Relaxed crystal structures

CsPaTe3 (Pm-3m), relaxed in r2SCAN+rVV10:
{"group": "Pm-3m", "cell": {"a": 5.912}, "sites": [["Cs", "1a", 0, 0, 0], ["Pa", "1b", 0.5, 0.5, 0.5], ["Te", "3c", 0, 0.5, 0.5]]}

CsPaTe3 (P63/mmc), relaxed in r2SCAN+rVV10:
{"group": "P6_3/mmc", "cell": {"a": 8.092, "c": 7.442}, "sites": [["Cs", "2d", "1/3", "2/3", 0.75], ["Pa", "2a", 0, 0, 0], ["Te", "6h", 0.1688, 0.3376, 0.25]]}

Cs2ThUTe6 (Fm-3m), relaxed in r2SCAN+rVV10:
{"group": "Fm-3m", "cell": {"a": 11.965}, "sites": [["Cs", "8c", 0.25, 0.25, 0.25], ["U", "4a", 0, 0, 0], ["Th", "4b", 0.5, 0.5, 0.5], ["Te", "24e", 0.2447, 0, 0]]}
